Relaxed structures from a DFT study of an adlayer of CH on Si-terminated Mo3Si(110)

They can include metastable forms and reference structures, such as a clean host or a free molecule. Learned potentials proposed many of the starting structures, and made any amorphous part.

A slab (CHMo48Si24), relaxed in rev-vdW-DF2 with the first 32 atoms held:
74
Lattice="11.9807 0 0 -3.9936 11.2955 0 0 0 22.5" pbc="T T F"
Si 5.99 0 6
Si 9.984 1.412 6
Si 1.997 2.824 6
Si 5.99 4.236 6
Si -1.997 5.648 6
Si 1.997 7.06 6
Si 5.99 8.472 6
Si -1.997 9.884 6
Mo 0.499 0.706 6.865
Mo 3.494 0.706 6.865
Mo -0.499 3.53 6.865
Mo 8.486 3.53 6.865
Mo 4.493 6.354 6.865
Mo 7.488 6.354 6.865
Mo 0.499 9.178 6.865
Mo 3.494 9.178 6.865
Mo 7.987 0.706 7.729
Mo 5.99 2.118 7.729
Mo 3.994 3.53 7.729
Mo 1.997 4.942 7.729
Mo 0 6.354 7.729
Mo -1.997 7.766 7.729
Mo 7.987 9.178 7.729
Mo 5.99 10.589 7.729
Mo 1.498 2.118 8.594
Mo 10.483 2.118 8.594
Mo 6.489 4.942 8.594
Mo 9.485 4.942 8.594
Mo 2.496 7.766 8.594
Mo 5.491 7.766 8.594
Mo -1.498 10.589 8.594
Mo 1.498 10.589 8.594
Si 0.006 0.008 9.431
Si 3.986 1.397 9.439
Si 7.996 2.837 9.439
Si -0.009 4.224 9.44
Si 3.997 5.663 9.429
Si 7.981 7.048 9.437
Si 0.007 8.487 9.441
Si 3.995 9.874 9.435
Mo 9.432 0.636 10.336
Mo 6.552 0.778 10.317
Mo 5.431 3.44 10.316
Mo 2.559 3.618 10.316
Mo 1.436 6.27 10.323
Mo -1.437 6.438 10.318
Mo -2.558 9.098 10.319
Mo 6.552 9.254 10.321
Mo -0.006 2.119 11.143
Mo 5.977 6.335 11.136
Mo 2.002 0.714 11.167
Mo 9.992 3.551 11.164
Mo 7.988 4.946 11.161
Mo 3.994 7.776 11.161
Mo 1.991 9.177 11.171
Mo -0.002 10.589 11.165
Mo 4.453 2.054 12.107
Mo 7.516 2.202 12.086
Mo 0.449 4.877 12.11
Mo 3.536 5.007 12.106
Mo 8.428 7.707 12.111
Mo -0.459 7.843 12.106
Mo 4.473 10.494 12.13
Mo 7.524 10.726 12.123
Si 6.049 0.06 12.7
Si 2.035 2.89 12.683
Si 5.938 4.182 12.688
Si -1.954 5.734 12.692
Si 1.947 6.996 12.69
Si 6.05 8.476 12.688
Si -2.063 9.839 12.699
Si 9.909 1.425 12.755
C 6.033 11.007 13.591
H 5.991 10.84 14.673

A slab (CHMo48Si24), relaxed in rev-vdW-DF2 with the first 32 atoms held:
74
Lattice="11.9807 0 0 -3.9936 11.2955 0 0 0 22.5" pbc="T T F"
Si 5.99 0 6
Si 9.984 1.412 6
Si 1.997 2.824 6
Si 5.99 4.236 6
Si -1.997 5.648 6
Si 1.997 7.06 6
Si 5.99 8.472 6
Si -1.997 9.884 6
Mo 0.499 0.706 6.865
Mo 3.494 0.706 6.865
Mo -0.499 3.53 6.865
Mo 8.486 3.53 6.865
Mo 4.493 6.354 6.865
Mo 7.488 6.354 6.865
Mo 0.499 9.178 6.865
Mo 3.494 9.178 6.865
Mo 7.987 0.706 7.729
Mo 5.99 2.118 7.729
Mo 3.994 3.53 7.729
Mo 1.997 4.942 7.729
Mo 0 6.354 7.729
Mo -1.997 7.766 7.729
Mo 7.987 9.178 7.729
Mo 5.99 10.589 7.729
Mo 1.498 2.118 8.594
Mo 10.483 2.118 8.594
Mo 6.489 4.942 8.594
Mo 9.485 4.942 8.594
Mo 2.496 7.766 8.594
Mo 5.491 7.766 8.594
Mo -1.498 10.589 8.594
Mo 1.498 10.589 8.594
Si 0.005 0.008 9.432
Si 3.986 1.4 9.44
Si 7.999 2.836 9.441
Si -0.012 4.224 9.44
Si 4.007 5.656 9.429
Si 7.978 7.058 9.436
Si 0.008 8.484 9.439
Si 3.985 9.874 9.438
Mo 9.431 0.621 10.32
Mo 6.548 0.79 10.319
Mo 5.433 3.444 10.323
Mo 2.558 3.617 10.316
Mo 1.433 6.267 10.316
Mo -1.451 6.436 10.317
Mo -2.544 9.105 10.338
Mo 6.541 9.261 10.32
Mo 1.999 0.701 11.143
Mo 3.981 7.747 11.135
Mo 0.005 2.125 11.168
Mo 9.984 3.528 11.166
Mo 7.989 4.935 11.172
Mo 6.001 6.357 11.161
Mo 2.001 9.18 11.16
Mo 0.018 10.604 11.164
Mo 4.448 2.049 12.111
Mo 7.546 2.181 12.108
Mo 0.451 4.883 12.108
Mo 3.542 5.003 12.106
Mo 8.403 7.718 12.132
Mo -0.428 7.82 12.087
Mo 4.456 10.515 12.112
Mo 7.604 10.667 12.125
Si 6.056 0.068 12.693
Si 9.963 1.333 12.7
Si 2.046 2.883 12.684
Si 5.946 4.167 12.691
Si -1.959 5.724 12.7
Si 1.965 6.992 12.689
Si 5.97 8.527 12.687
Si -1.954 9.822 12.756
C 8.381 9.36 13.594
H 8.234 9.263 14.676

A slab (C4H4Mo48Si24), relaxed in rev-vdW-DF2 with the first 32 atoms held:
80
Lattice="11.9807 0 0 -3.9936 11.2955 0 0 0 22.5" pbc="T T F"
Si 5.99 0 6
Si 9.984 1.412 6
Si 1.997 2.824 6
Si 5.99 4.236 6
Si -1.997 5.648 6
Si 1.997 7.06 6
Si 5.99 8.472 6
Si -1.997 9.884 6
Mo 0.499 0.706 6.865
Mo 3.494 0.706 6.865
Mo -0.499 3.53 6.865
Mo 8.486 3.53 6.865
Mo 4.493 6.354 6.865
Mo 7.488 6.354 6.865
Mo 0.499 9.178 6.865
Mo 3.494 9.178 6.865
Mo 7.987 0.706 7.729
Mo 5.99 2.118 7.729
Mo 3.994 3.53 7.729
Mo 1.997 4.942 7.729
Mo 0 6.354 7.729
Mo -1.997 7.766 7.729
Mo 7.987 9.178 7.729
Mo 5.99 10.589 7.729
Mo 1.498 2.118 8.594
Mo 10.483 2.118 8.594
Mo 6.489 4.942 8.594
Mo 9.485 4.942 8.594
Mo 2.496 7.766 8.594
Mo 5.491 7.766 8.594
Mo -1.498 10.589 8.594
Mo 1.498 10.589 8.594
Si -0.002 0.01 9.423
Si 3.996 1.403 9.423
Si 7.986 2.832 9.442
Si 0.001 4.228 9.442
Si 3.992 5.657 9.422
Si 7.989 7.05 9.422
Si -0.001 8.479 9.442
Si 3.995 9.876 9.441
Mo 9.43 0.649 10.335
Mo 6.544 0.763 10.335
Mo 5.423 3.449 10.316
Mo 2.565 3.611 10.316
Mo 1.443 6.297 10.335
Mo -1.443 6.411 10.335
Mo -2.564 9.097 10.315
Mo 6.558 9.258 10.315
Mo 1.997 0.706 11.117
Mo 0 2.126 11.142
Mo 7.987 4.934 11.141
Mo 5.99 6.354 11.116
Mo 3.994 7.774 11.141
Mo 0 10.581 11.141
Mo 9.983 3.53 11.2
Mo 1.997 9.177 11.199
Mo 4.454 1.995 12.135
Mo 7.487 2.239 12.12
Mo 0.5 4.821 12.12
Mo 3.534 5.066 12.134
Mo 8.448 7.643 12.135
Mo -0.499 7.887 12.12
Mo 4.493 10.468 12.119
Mo 7.527 10.712 12.135
Si 2.078 2.806 12.697
Si 5.909 4.254 12.697
Si 6.073 8.456 12.696
Si -2.079 9.899 12.696
Si 6.078 0.011 12.761
Si 9.897 1.398 12.761
Si -1.908 5.661 12.761
Si 1.907 7.047 12.761
C 5.948 1.73 13.6
C 2.039 5.326 13.6
C -2.038 7.382 13.6
C 6.032 10.973 13.6
H 5.995 1.89 14.683
H 1.992 5.167 14.683
H -1.992 7.54 14.683
H 5.987 10.815 14.683

A slab (C4H4Mo48Si24), relaxed in rev-vdW-DF2 with the first 32 atoms held:
80
Lattice="11.9807 0 0 -3.9936 11.2955 0 0 0 22.5" pbc="T T F"
Si 5.99 0 6
Si 9.984 1.412 6
Si 1.997 2.824 6
Si 5.99 4.236 6
Si -1.997 5.648 6
Si 1.997 7.06 6
Si 5.99 8.472 6
Si -1.997 9.884 6
Mo 0.499 0.706 6.865
Mo 3.494 0.706 6.865
Mo -0.499 3.53 6.865
Mo 8.486 3.53 6.865
Mo 4.493 6.354 6.865
Mo 7.488 6.354 6.865
Mo 0.499 9.178 6.865
Mo 3.494 9.178 6.865
Mo 7.987 0.706 7.729
Mo 5.99 2.118 7.729
Mo 3.994 3.53 7.729
Mo 1.997 4.942 7.729
Mo 0 6.354 7.729
Mo -1.997 7.766 7.729
Mo 7.987 9.178 7.729
Mo 5.99 10.589 7.729
Mo 1.498 2.118 8.594
Mo 10.483 2.118 8.594
Mo 6.489 4.942 8.594
Mo 9.485 4.942 8.594
Mo 2.496 7.766 8.594
Mo 5.491 7.766 8.594
Mo -1.498 10.589 8.594
Mo 1.498 10.589 8.594
Si 0 0.01 9.431
Si 3.998 1.404 9.44
Si 7.987 2.833 9.431
Si 0.004 4.228 9.44
Si 3.994 5.658 9.431
Si 7.992 7.052 9.44
Si 0 8.481 9.431
Si 3.998 9.876 9.44
Mo 9.428 0.635 10.339
Mo 6.559 0.772 10.313
Mo 5.434 3.459 10.339
Mo 2.565 3.596 10.313
Mo 1.441 6.283 10.339
Mo -1.428 6.42 10.313
Mo -2.553 9.107 10.339
Mo 6.559 9.244 10.313
Mo -0.006 2.137 11.14
Mo 7.98 4.96 11.14
Mo 3.987 7.784 11.14
Mo -0.007 10.608 11.14
Mo 1.985 0.712 11.155
Mo 9.972 3.536 11.155
Mo 5.979 6.361 11.155
Mo 1.985 9.185 11.154
Mo 4.461 2.037 12.143
Mo 7.475 2.273 12.127
Mo 0.466 4.861 12.143
Mo 3.483 5.097 12.126
Mo 8.455 7.686 12.143
Mo -0.511 7.921 12.127
Mo 4.46 10.51 12.143
Mo 7.476 10.745 12.126
Si 6.053 0.018 12.695
Si 2.061 2.842 12.695
Si -1.935 5.665 12.695
Si 6.054 8.49 12.695
Si 9.879 1.474 12.76
Si 5.885 4.297 12.76
Si 1.892 7.121 12.76
Si -2.103 9.946 12.761
C 6.013 2.604 13.607
C 2.023 5.427 13.606
C -1.974 8.252 13.607
C 6.014 11.076 13.606
H 5.962 2.454 14.69
H 1.969 5.277 14.689
H -2.025 8.103 14.69
H 5.961 10.926 14.69

A slab (C4H4Mo48Si24), relaxed in rev-vdW-DF2 with the first 32 atoms held:
80
Lattice="11.9807 0 0 -3.9936 11.2955 0 0 0 22.5" pbc="T T F"
Si 5.99 0 6
Si 9.984 1.412 6
Si 1.997 2.824 6
Si 5.99 4.236 6
Si -1.997 5.648 6
Si 1.997 7.06 6
Si 5.99 8.472 6
Si -1.997 9.884 6
Mo 0.499 0.706 6.865
Mo 3.494 0.706 6.865
Mo -0.499 3.53 6.865
Mo 8.486 3.53 6.865
Mo 4.493 6.354 6.865
Mo 7.488 6.354 6.865
Mo 0.499 9.178 6.865
Mo 3.494 9.178 6.865
Mo 7.987 0.706 7.729
Mo 5.99 2.118 7.729
Mo 3.994 3.53 7.729
Mo 1.997 4.942 7.729
Mo 0 6.354 7.729
Mo -1.997 7.766 7.729
Mo 7.987 9.178 7.729
Mo 5.99 10.589 7.729
Mo 1.498 2.118 8.594
Mo 10.483 2.118 8.594
Mo 6.489 4.942 8.594
Mo 9.485 4.942 8.594
Mo 2.496 7.766 8.594
Mo 5.491 7.766 8.594
Mo -1.498 10.589 8.594
Mo 1.498 10.589 8.594
Si 0.007 0.006 9.441
Si 3.994 1.401 9.442
Si 7.988 2.832 9.429
Si -0.005 4.23 9.432
Si 3.985 5.658 9.43
Si 7.991 7.056 9.439
Si -0.002 8.482 9.424
Si 4.005 9.873 9.428
Mo 9.426 0.636 10.333
Mo 6.558 0.78 10.315
Mo 5.437 3.464 10.336
Mo 2.553 3.586 10.33
Mo 1.43 6.273 10.321
Mo -1.43 6.427 10.313
Mo -2.553 9.116 10.338
Mo 6.555 9.245 10.319
Mo -0.002 2.124 11.125
Mo 7.985 4.956 11.137
Mo 1.994 9.181 11.118
Mo -0.005 10.601 11.143
Mo 1.992 0.714 11.198
Mo 9.976 3.531 11.152
Mo 5.982 6.355 11.158
Mo 3.989 7.77 11.153
Mo 4.501 2.011 12.125
Mo 7.48 2.266 12.13
Mo 0.448 4.819 12.133
Mo 3.479 5.065 12.116
Mo 8.447 7.67 12.135
Mo -0.463 7.898 12.127
Mo 4.471 10.511 12.143
Mo 7.492 10.743 12.126
Si -1.931 5.67 12.699
Si 1.907 7.084 12.7
Si 6.057 8.485 12.701
Si 2.075 11.272 12.694
Si 9.888 1.463 12.758
Si 2.08 2.844 12.759
Si 5.888 4.284 12.762
Si -2.089 9.884 12.76
C 6.02 2.592 13.612
C 1.94 4.561 13.6
C -1.961 8.159 13.592
C 6.031 11.064 13.607
H 5.968 2.439 14.695
H 1.993 4.725 14.682
H -2.003 8.005 14.676
H 5.974 10.915 14.69

A slab (C4H4Mo48Si24), relaxed in rev-vdW-DF2 with the first 32 atoms held:
80
Lattice="11.9807 0 0 -3.9936 11.2955 0 0 0 22.5" pbc="T T F"
Si 5.99 0 6
Si 9.984 1.412 6
Si 1.997 2.824 6
Si 5.99 4.236 6
Si -1.997 5.648 6
Si 1.997 7.06 6
Si 5.99 8.472 6
Si -1.997 9.884 6
Mo 0.499 0.706 6.865
Mo 3.494 0.706 6.865
Mo -0.499 3.53 6.865
Mo 8.486 3.53 6.865
Mo 4.493 6.354 6.865
Mo 7.488 6.354 6.865
Mo 0.499 9.178 6.865
Mo 3.494 9.178 6.865
Mo 7.987 0.706 7.729
Mo 5.99 2.118 7.729
Mo 3.994 3.53 7.729
Mo 1.997 4.942 7.729
Mo 0 6.354 7.729
Mo -1.997 7.766 7.729
Mo 7.987 9.178 7.729
Mo 5.99 10.589 7.729
Mo 1.498 2.118 8.594
Mo 10.483 2.118 8.594
Mo 6.489 4.942 8.594
Mo 9.485 4.942 8.594
Mo 2.496 7.766 8.594
Mo 5.491 7.766 8.594
Mo -1.498 10.589 8.594
Mo 1.498 10.589 8.594
Si 0.006 0.005 9.434
Si 4.001 1.4 9.431
Si 7.994 2.83 9.438
Si -0.007 4.23 9.439
Si 3.986 5.66 9.431
Si 7.981 7.055 9.434
Si -0.012 8.481 9.428
Si 4.005 9.874 9.428
Mo 9.426 0.645 10.331
Mo 6.555 0.781 10.321
Mo 5.434 3.466 10.332
Mo 2.552 3.593 10.332
Mo 1.431 6.279 10.321
Mo -1.44 6.416 10.331
Mo -2.562 9.105 10.319
Mo 6.556 9.251 10.319
Mo -0.003 2.117 11.125
Mo 7.989 4.942 11.124
Mo 1.996 9.177 11.116
Mo 2.001 0.711 11.16
Mo 9.984 3.53 11.192
Mo 5.986 6.349 11.16
Mo 3.995 7.768 11.153
Mo -0.001 10.587 11.153
Mo 4.517 2.01 12.123
Mo 7.496 2.263 12.13
Mo 0.493 4.797 12.13
Mo 3.471 5.049 12.122
Mo 8.44 7.633 12.128
Mo -0.47 7.859 12.133
Mo 4.464 10.495 12.133
Mo 7.536 10.721 12.128
Si 1.916 7.092 12.699
Si 6.064 8.491 12.702
Si -2.069 9.864 12.702
Si 2.079 11.263 12.699
Si 9.9 1.407 12.757
Si 2.094 2.785 12.764
Si 5.894 4.275 12.763
Si -1.913 5.651 12.757
C 6.042 2.585 13.613
C 1.947 4.475 13.613
C -2.042 7.376 13.593
C 6.036 10.977 13.592
H 5.984 2.429 14.696
H 2.008 4.633 14.696
H -1.989 7.531 14.676
H 5.986 10.823 14.675

A slab (C8H8Mo48Si24), relaxed in rev-vdW-DF2 with the first 32 atoms held:
88
Lattice="11.9807 0 0 -3.9936 11.2955 0 0 0 22.5" pbc="T T F"
Si 5.99 0 6
Si 9.984 1.412 6
Si 1.997 2.824 6
Si 5.99 4.236 6
Si -1.997 5.648 6
Si 1.997 7.06 6
Si 5.99 8.472 6
Si -1.997 9.884 6
Mo 0.499 0.706 6.865
Mo 3.494 0.706 6.865
Mo -0.499 3.53 6.865
Mo 8.486 3.53 6.865
Mo 4.493 6.354 6.865
Mo 7.488 6.354 6.865
Mo 0.499 9.178 6.865
Mo 3.494 9.178 6.865
Mo 7.987 0.706 7.729
Mo 5.99 2.118 7.729
Mo 3.994 3.53 7.729
Mo 1.997 4.942 7.729
Mo 0 6.354 7.729
Mo -1.997 7.766 7.729
Mo 7.987 9.178 7.729
Mo 5.99 10.589 7.729
Mo 1.498 2.118 8.594
Mo 10.483 2.118 8.594
Mo 6.489 4.942 8.594
Mo 9.485 4.942 8.594
Mo 2.496 7.766 8.594
Mo 5.491 7.766 8.594
Mo -1.498 10.589 8.594
Mo 1.498 10.589 8.594
Si 11.978 0 9.437
Si 7.998 2.824 9.412
Si 3.984 5.631 9.414
Si 7.997 7.054 9.413
Si 0.008 8.491 9.428
Si 3.997 9.9 9.437
Si 3.981 1.403 9.469
Si -0.007 4.215 9.47
Mo 5.441 3.459 10.322
Mo 1.444 6.299 10.313
Mo -2.542 9.123 10.315
Mo 6.529 9.221 10.312
Mo 9.454 0.634 10.361
Mo 6.496 0.786 10.354
Mo 2.527 3.6 10.355
Mo -1.414 6.401 10.352
Mo 2.004 0.672 11.108
Mo 7.998 4.952 11.12
Mo 5.983 6.33 11.116
Mo 3.998 7.764 11.081
Mo -0.026 2.055 11.177
Mo 9.979 3.556 11.224
Mo 2.01 9.196 11.159
Mo 0.013 10.581 11.278
Mo 7.563 2.305 12.026
Mo 8.419 7.651 12.049
Mo 3.586 5.081 12.117
Mo -0.418 7.916 12.076
Mo 4.327 2.111 12.22
Mo 0.562 4.814 12.226
Mo 4.511 10.446 12.162
Mo 7.515 10.617 12.182
Si 5.991 4.217 12.748
Si 1.996 7.09 12.726
Si 5.993 8.321 12.727
Si 6.294 0.16 12.84
Si 9.745 1.395 12.826
Si 1.918 2.741 12.757
Si -1.942 5.899 12.81
Si -2.125 9.73 12.799
C 11.504 1.173 13.206
C -1.224 4.294 13.231
C 4.538 0.279 13.264
C 8.006 0.833 13.62
C 4.391 3.73 13.625
C 2.027 5.43 13.63
C -1.952 7.773 13.572
C 6.034 9.897 13.635
H 0.055 1.359 14.146
H -1.286 3.685 14.138
H 0.011 11.289 14.175
H 8.026 0.84 14.718
H 4.199 3.748 14.704
H 2.13 5.26 14.707
H -2.006 7.828 14.668
H 6.015 10.128 14.705

A slab (C8H8Mo48Si24), relaxed in rev-vdW-DF2 with the first 32 atoms held:
88
Lattice="11.9807 0 0 -3.9936 11.2955 0 0 0 22.5" pbc="T T F"
Si 5.99 0 6
Si 9.984 1.412 6
Si 1.997 2.824 6
Si 5.99 4.236 6
Si -1.997 5.648 6
Si 1.997 7.06 6
Si 5.99 8.472 6
Si -1.997 9.884 6
Mo 0.499 0.706 6.865
Mo 3.494 0.706 6.865
Mo -0.499 3.53 6.865
Mo 8.486 3.53 6.865
Mo 4.493 6.354 6.865
Mo 7.488 6.354 6.865
Mo 0.499 9.178 6.865
Mo 3.494 9.178 6.865
Mo 7.987 0.706 7.729
Mo 5.99 2.118 7.729
Mo 3.994 3.53 7.729
Mo 1.997 4.942 7.729
Mo 0 6.354 7.729
Mo -1.997 7.766 7.729
Mo 7.987 9.178 7.729
Mo 5.99 10.589 7.729
Mo 1.498 2.118 8.594
Mo 10.483 2.118 8.594
Mo 6.489 4.942 8.594
Mo 9.485 4.942 8.594
Mo 2.496 7.766 8.594
Mo 5.491 7.766 8.594
Mo -1.498 10.589 8.594
Mo 1.498 10.589 8.594
Si 3.997 1.42 9.442
Si 7.992 2.816 9.406
Si -0.002 4.222 9.411
Si 3.979 5.637 9.433
Si 8 7.072 9.418
Si 3.982 9.878 9.423
Si 0.013 0.004 9.461
Si 0.011 8.495 9.478
Mo 6.516 0.777 10.346
Mo 5.465 3.468 10.318
Mo 2.54 3.589 10.334
Mo -1.442 6.416 10.311
Mo 6.537 9.243 10.319
Mo 9.477 0.615 10.351
Mo 1.422 6.308 10.351
Mo -2.528 9.11 10.355
Mo 2.01 0.725 11.092
Mo 9.985 3.508 11.12
Mo 7.993 4.943 11.115
Mo 5.997 6.354 11.091
Mo 3.997 7.752 11.142
Mo 2.015 9.151 11.231
Mo 0.042 10.639 11.195
Mo -0.001 2.124 11.253
Mo 7.604 2.242 12.036
Mo 0.392 4.786 12.049
Mo 8.396 7.621 12.118
Mo 4.415 10.434 12.056
Mo 4.386 2.123 12.216
Mo 3.627 5.003 12.15
Mo -0.543 7.89 12.225
Mo 7.662 10.579 12.22
Si 6.096 4.241 12.738
Si -1.976 5.627 12.726
Si 5.989 8.469 12.739
Si -1.907 9.971 12.749
Si 6.239 0.149 12.822
Si 9.757 1.241 12.826
Si 2.018 2.949 12.809
Si 1.976 6.75 12.82
C 1.256 8.364 13.227
C 4.49 0.316 13.262
C 11.508 1.126 13.257
C 7.998 0.689 13.605
C 4.579 3.762 13.647
C 1.861 4.848 13.59
C -2.024 7.295 13.626
C 7.577 8.975 13.628
H 1.337 8.987 14.123
H 3.951 0.029 14.171
H 0.055 1.399 14.176
H 7.995 0.698 14.704
H 4.333 3.755 14.713
H 1.896 4.817 14.688
H -2.113 7.455 14.707
H 7.77 8.953 14.706

A slab (C8H8Mo48Si24), relaxed in rev-vdW-DF2 with the first 32 atoms held:
88
Lattice="11.9807 0 0 -3.9936 11.2955 0 0 0 22.5" pbc="T T F"
Si 5.99 0 6
Si 9.984 1.412 6
Si 1.997 2.824 6
Si 5.99 4.236 6
Si -1.997 5.648 6
Si 1.997 7.06 6
Si 5.99 8.472 6
Si -1.997 9.884 6
Mo 0.499 0.706 6.865
Mo 3.494 0.706 6.865
Mo -0.499 3.53 6.865
Mo 8.486 3.53 6.865
Mo 4.493 6.354 6.865
Mo 7.488 6.354 6.865
Mo 0.499 9.178 6.865
Mo 3.494 9.178 6.865
Mo 7.987 0.706 7.729
Mo 5.99 2.118 7.729
Mo 3.994 3.53 7.729
Mo 1.997 4.942 7.729
Mo 0 6.354 7.729
Mo -1.997 7.766 7.729
Mo 7.987 9.178 7.729
Mo 5.99 10.589 7.729
Mo 1.498 2.118 8.594
Mo 10.483 2.118 8.594
Mo 6.489 4.942 8.594
Mo 9.485 4.942 8.594
Mo 2.496 7.766 8.594
Mo 5.491 7.766 8.594
Mo -1.498 10.589 8.594
Mo 1.498 10.589 8.594
Si 0.009 0.01 9.441
Si 7.984 2.813 9.401
Si 0.004 4.226 9.408
Si 3.988 5.642 9.439
Si 7.993 7.066 9.407
Si 3.991 1.407 9.473
Si 0.024 8.494 9.488
Si 3.982 9.869 9.458
Mo 9.484 0.648 10.335
Mo 5.465 3.462 10.327
Mo 2.555 3.582 10.335
Mo -1.431 6.409 10.279
Mo -2.511 9.109 10.321
Mo 6.511 9.238 10.334
Mo 6.507 0.752 10.358
Mo 1.449 6.285 10.355
Mo 2 0.682 11.127
Mo 9.998 3.53 11.107
Mo 8.01 4.939 11.12
Mo 6.012 6.356 11.09
Mo 0.018 2.148 11.228
Mo 4.017 7.736 11.21
Mo 1.98 9.153 11.224
Mo 0.01 10.623 11.28
Mo 7.614 2.252 12.02
Mo 0.385 4.817 12.063
Mo 3.658 4.987 12.148
Mo 8.454 7.621 12.058
Mo -0.464 7.837 12.148
Mo 4.406 10.453 12.088
Mo 7.658 10.703 12.083
Mo 4.392 2.112 12.212
Si 6.118 4.247 12.75
Si -1.954 5.682 12.691
Si 9.754 1.282 12.826
Si 2.016 2.96 12.798
Si 2.012 6.746 12.825
Si 6.276 8.56 12.813
Si -2.094 9.703 12.803
Si 6.263 0.179 12.862
C 11.507 1.181 13.241
C 1.257 8.344 13.219
C 4.516 8.672 13.222
C 4.509 0.299 13.274
C 8.001 0.749 13.627
C 4.594 3.751 13.643
C 1.886 4.838 13.585
C 8.045 9.175 13.589
H 1.273 8.99 14.102
H 3.95 0.05 14.18
H 0.038 1.407 14.181
H 3.986 8.448 14.151
H 7.997 0.781 14.725
H 4.347 3.735 14.708
H 1.922 4.818 14.684
H 8.114 9.152 14.684

A slab (C12H12Mo48Si24), relaxed in rev-vdW-DF2 with the first 32 atoms held:
96
Lattice="11.9807 0 0 -3.9936 11.2955 0 0 0 22.5" pbc="T T F"
Si 5.99 0 6
Si 9.984 1.412 6
Si 1.997 2.824 6
Si 5.99 4.236 6
Si -1.997 5.648 6
Si 1.997 7.06 6
Si 5.99 8.472 6
Si -1.997 9.884 6
Mo 0.499 0.706 6.865
Mo 3.494 0.706 6.865
Mo -0.499 3.53 6.865
Mo 8.486 3.53 6.865
Mo 4.493 6.354 6.865
Mo 7.488 6.354 6.865
Mo 0.499 9.178 6.865
Mo 3.494 9.178 6.865
Mo 7.987 0.706 7.729
Mo 5.99 2.118 7.729
Mo 3.994 3.53 7.729
Mo 1.997 4.942 7.729
Mo 0 6.354 7.729
Mo -1.997 7.766 7.729
Mo 7.987 9.178 7.729
Mo 5.99 10.589 7.729
Mo 1.498 2.118 8.594
Mo 10.483 2.118 8.594
Mo 6.489 4.942 8.594
Mo 9.485 4.942 8.594
Mo 2.496 7.766 8.594
Mo 5.491 7.766 8.594
Mo -1.498 10.589 8.594
Mo 1.498 10.589 8.594
Si 0.001 0.041 9.44
Si 7.968 2.818 9.422
Si -0.005 4.191 9.448
Si 3.991 5.625 9.415
Si 7.989 7.068 9.43
Si 3.991 9.888 9.43
Si 3.968 1.413 9.47
Si -0.004 8.491 9.477
Mo 6.463 0.745 10.341
Mo 9.478 0.673 10.34
Mo -1.437 6.372 10.337
Mo 1.465 6.389 10.29
Mo -2.52 9.107 10.311
Mo 6.505 9.245 10.32
Mo 5.46 3.474 10.35
Mo 2.5 3.6 10.401
Mo 1.979 0.633 11.111
Mo 9.994 3.443 11.124
Mo 8.007 4.932 11.141
Mo 6.013 6.345 11.099
Mo 4.013 7.775 11.169
Mo 1.999 9.183 11.215
Mo 0.005 10.6 11.247
Mo 0.083 2.169 11.661
Mo 0.509 4.897 12.008
Mo 7.584 2.25 12.05
Mo 3.665 5.164 12.097
Mo 8.472 7.63 12.132
Mo 4.384 10.426 12.073
Mo 7.636 10.691 12.06
Mo 4.273 2.016 12.16
Mo -0.54 7.829 12.212
Si -1.95 5.517 12.733
Si 5.861 4.163 12.808
Si 2 6.907 12.78
Si 6.261 8.512 12.779
Si -2.081 9.767 12.795
Si 6.257 0.158 12.855
Si 9.664 1.208 12.877
C 2.056 1.641 13.015
C -1.003 3.844 13.016
Si 2.328 3.417 13.111
C 7.626 4.04 13.185
C 1.196 8.467 13.193
C 4.515 8.674 13.222
C 4.513 0.248 13.266
C 11.354 1.001 13.42
C -2.044 7.065 13.648
C 8.111 9.297 13.58
C 7.953 0.669 13.657
C 4.291 3.637 13.67
C 1.89 5.187 13.68
H 1.972 1.066 13.949
H -1.131 3.472 14.041
H 8.13 4.231 14.14
H 1.217 9.106 14.08
H 3.996 8.426 14.153
H -0.021 11.253 14.173
H -0.167 1.099 14.407
H -2.123 7.347 14.701
H 8.095 9.268 14.678
H 7.963 0.674 14.755
H 4.205 3.724 14.762
H 1.897 5.311 14.772
